Relaxed point defects in SiCo3Fe2 (P-3m1)

Each is one defect in a periodic cell, named by the atoms that it adds and removes. Nearby atoms may have rearranged, and its site needn't be the most stable one. Unless it was free, the lattice is the bulk crystal's, which may come from another functional.

One Co vacancy (Co35Fe24Si12, net moment 127.5 μB), relaxed in r2SCAN:
71
Lattice="7.9561 0 -4.888 -3.9781 6.8902 -4.888 3.9781 6.8902 4.888" pbc="T T T"
Co 5.975 3.439 -7.321
Co 3.979 6.877 -7.321
Fe 1.993 5.743 -6.5
Fe 5.966 5.749 -6.501
Fe 3.978 9.187 -6.542
Co 3.988 4.58 -5.697
Co 1.996 8.04 -5.71
Co 5.963 8.044 -5.71
Si 7.959 0.038 -4.873
Si 1.993 3.439 -4.879
Si 5.998 3.424 -4.873
Si 0.003 6.897 -4.897
Si 3.982 6.886 -4.888
Si 5.968 10.341 -4.888
Co 3.989 2.292 -4.077
Co 1.985 5.743 -4.077
Co 5.97 5.729 -4.075
Co -1.99 5.754 -4.077
Co -0.013 9.19 -4.075
Co 3.978 9.187 -4.082
Co 7.957 9.184 -4.077
Co 5.976 12.641 -4.075
Fe 6.062 1.201 -3.32
Fe 7.954 4.485 -3.32
Fe -0.005 4.595 -3.28
Fe 3.968 4.59 -3.277
Fe 1.983 8.043 -3.289
Fe 5.966 8.031 -3.289
Fe -2.082 8.094 -3.32
Fe 3.985 11.486 -3.289
Fe 7.964 11.476 -3.277
Co 4.004 0.01 -2.46
Co -0.021 6.908 -2.46
Co 7.952 6.863 -2.46
Co 1.98 3.442 -2.433
Co 5.956 3.451 -2.433
Co 3.976 6.891 -2.445
Co -1.978 10.342 -2.433
Co 1.991 10.337 -2.445
Co 5.968 10.333 -2.445
Fe 3.985 2.294 -1.613
Fe 5.967 5.738 -1.612
Fe 9.939 5.737 -1.613
Fe 1.982 5.751 -1.614
Fe -0.003 9.189 -1.612
Fe 3.978 9.187 -1.604
Fe 7.952 9.176 -1.614
Fe 2.001 12.634 -1.614
Fe 0 2.297 -1.473
Co 2.008 1.14 -0.828
Co -0.002 4.614 -0.828
Co 3.962 4.592 -0.809
Co 7.954 4.587 -0.822
Co 1.988 8.043 -0.816
Co 5.964 8.035 -0.816
Co 9.929 8.026 -0.828
Co 0.007 11.499 -0.809
Co 3.983 11.483 -0.816
Si 1.955 3.429 0.015
Si 5.962 3.443 0
Si -0.007 6.89 -0.009
Si 3.971 6.89 0.009
Si 7.96 6.884 -0.009
Si 1.992 10.342 0.009
Co 1.979 5.735 0.811
Co 5.969 5.745 0.811
Co 3.978 9.187 0.841
Fe 3.98 4.604 1.611
Fe 1.99 8.034 1.608
Fe 5.971 8.042 1.608
Co 3.98 6.9 2.455
